Relaxed structures: F-43m GaP(110) on F-43m CdTe(110)

3 cells of GaP(110) on 2 of CdTe(110), with [1-1-2] along [001]; the film is strained by −1.9% and −1.9% in the plane and +1.2% along its normal. The learned potential PET-MAD placed the film on the substrate, for up to three pairs of terminations. DFT then relaxed up to 6 Å on each side of the interface, with the rest of the substrate held and the rest of the film rigid, and the same atoms of each slab alone.

The interface (20 Cd, 30 Ga, 30 P and 20 Te atoms), relaxed in r2SCAN+rVV10:
100
Lattice="0 6.5269 0 -9.2304 0 0 0 0 53.76" pbc="T T F"
Te -4.618 5.041 6.503
Te -0.002 5.041 6.503
Cd -6.927 3.733 7.309
Cd -2.311 3.733 7.309
Cd -4.616 6.459 8.923
Cd -0.001 6.459 8.923
Te -6.926 1.579 9.051
Te -2.31 1.579 9.051
Cd -6.923 3.264 11.313
Cd -2.308 3.264 11.313
Te -4.615 4.895 11.313
Te 0 4.895 11.313
Cd -4.615 0 13.621
Cd 0 0 13.621
Te -6.923 1.632 13.621
Te -2.308 1.632 13.621
Cd -6.923 3.264 15.928
Cd -2.308 3.264 15.928
Te -4.615 4.895 15.928
Te 0 4.895 15.928
Cd -4.615 0 18.236
Cd 0 0 18.236
Te -6.923 1.632 18.236
Te -2.308 1.632 18.236
Cd -6.923 3.264 20.544
Cd -2.308 3.264 20.544
Te -4.615 4.895 20.544
Te 0 4.895 20.544
Cd -4.615 0 22.851
Cd 0 0 22.851
Te -6.923 1.632 22.851
Te -2.308 1.632 22.851
Cd -7.011 3.426 24.993
Te -4.63 4.815 25.052
Cd -2.297 3.291 25.159
Te -0.06 5.053 25.281
Te -2.755 1.252 27.084
Cd -0.068 0.615 27.389
Cd -4.519 5.445 27.806
Te -7.462 2.894 27.871
P -2.628 4.315 29.363
Ga -3.447 2.174 29.467
Ga -6.305 6.149 29.494
P -5.839 1.954 29.595
P -8.635 6.22 29.591
Ga -0.316 4.144 29.707
Ga -0.318 0.806 31.449
P -2.671 0.934 31.379
Ga -3.33 5.215 31.441
P -5.655 5.233 31.549
P -8.794 2.997 31.56
Ga -6.475 3.07 31.558
Ga -3.359 1.951 33.406
P -2.624 4.163 33.423
P -8.792 6.315 33.431
Ga -6.457 6.299 33.449
P -5.688 1.961 33.453
Ga -0.318 4.125 33.47
P -2.621 0.882 35.384
Ga -0.3 0.861 35.384
Ga -6.454 3.037 35.384
P -8.774 3.057 35.384
P -5.698 5.233 35.384
Ga -3.377 5.212 35.384
Ga -3.377 1.949 37.329
P -5.698 1.97 37.329
P -2.621 4.145 37.329
Ga -0.3 4.125 37.329
P -8.774 6.321 37.329
Ga -6.454 6.3 37.329
P -2.621 0.882 39.274
Ga -0.3 0.861 39.274
Ga -6.454 3.037 39.274
P -8.774 3.057 39.274
P -5.698 5.233 39.274
Ga -3.377 5.212 39.274
Ga -3.377 1.949 41.219
P -5.698 1.97 41.219
P -2.621 4.145 41.219
Ga -0.3 4.125 41.219
P -8.774 6.321 41.219
Ga -6.454 6.3 41.219
Ga -0.308 0.876 43.136
Ga -6.462 3.052 43.136
Ga -3.385 5.227 43.136
P -2.635 0.903 43.181
P -8.789 3.079 43.181
P -5.712 5.255 43.181
P -5.7 1.975 45.082
P -2.623 4.15 45.082
P -8.776 6.326 45.082
Ga -3.374 1.951 45.185
Ga -0.297 4.126 45.185
Ga -6.451 6.302 45.185
Ga -0.523 1.177 46.656
Ga -6.676 3.353 46.656
Ga -3.6 5.528 46.656
P -2.724 1.027 47.272
P -8.878 3.203 47.272
P -5.801 5.378 47.272

The strained slab of F-43m GaP(110) alone (30 Ga and 30 P atoms), relaxed in r2SCAN+rVV10:
60
Lattice="0 6.5269 0 -9.2304 0 0 0 0 32" pbc="T T F"
P -5.801 2.106 7.019
P -2.724 4.281 7.019
P -8.877 6.457 7.019
Ga -6.676 0.081 7.646
Ga -3.6 2.256 7.646
Ga -0.523 4.432 7.646
Ga -0.292 0.844 9.109
Ga -6.446 3.02 9.109
Ga -3.369 5.196 9.109
P -2.62 0.873 9.213
P -8.774 3.048 9.213
P -5.697 5.224 9.213
P -5.711 1.979 11.115
P -2.634 4.155 11.115
P -8.788 6.33 11.115
Ga -3.384 1.952 11.16
Ga -0.307 4.128 11.16
Ga -6.461 6.303 11.16
P -2.621 0.873 13.082
Ga -0.3 0.852 13.082
P -8.775 3.049 13.082
Ga -6.454 3.028 13.082
P -5.698 5.224 13.082
Ga -3.377 5.204 13.082
Ga -3.377 1.94 15.027
P -5.698 1.961 15.027
P -2.621 4.136 15.027
Ga -0.3 4.116 15.027
P -8.775 6.312 15.027
Ga -6.454 6.292 15.027
P -2.621 0.873 16.972
Ga -0.3 0.852 16.972
P -8.775 3.049 16.972
Ga -6.454 3.028 16.972
P -5.698 5.224 16.972
Ga -3.377 5.204 16.972
Ga -3.377 1.94 18.917
P -5.698 1.961 18.917
P -2.621 4.136 18.917
Ga -0.3 4.116 18.917
P -8.775 6.312 18.917
Ga -6.454 6.292 18.917
Ga -0.308 0.867 20.834
Ga -6.462 3.043 20.834
Ga -3.385 5.219 20.834
P -2.635 0.895 20.879
P -8.789 3.071 20.879
P -5.712 5.246 20.879
P -5.7 1.966 22.78
P -2.623 4.142 22.78
P -8.776 6.317 22.78
Ga -3.374 1.942 22.883
Ga -0.297 4.118 22.883
Ga -6.451 6.293 22.883
Ga -0.523 1.168 24.354
Ga -6.676 3.344 24.354
Ga -3.6 5.52 24.354
P -2.724 1.018 24.97
P -8.878 3.194 24.97
P -5.801 5.37 24.97
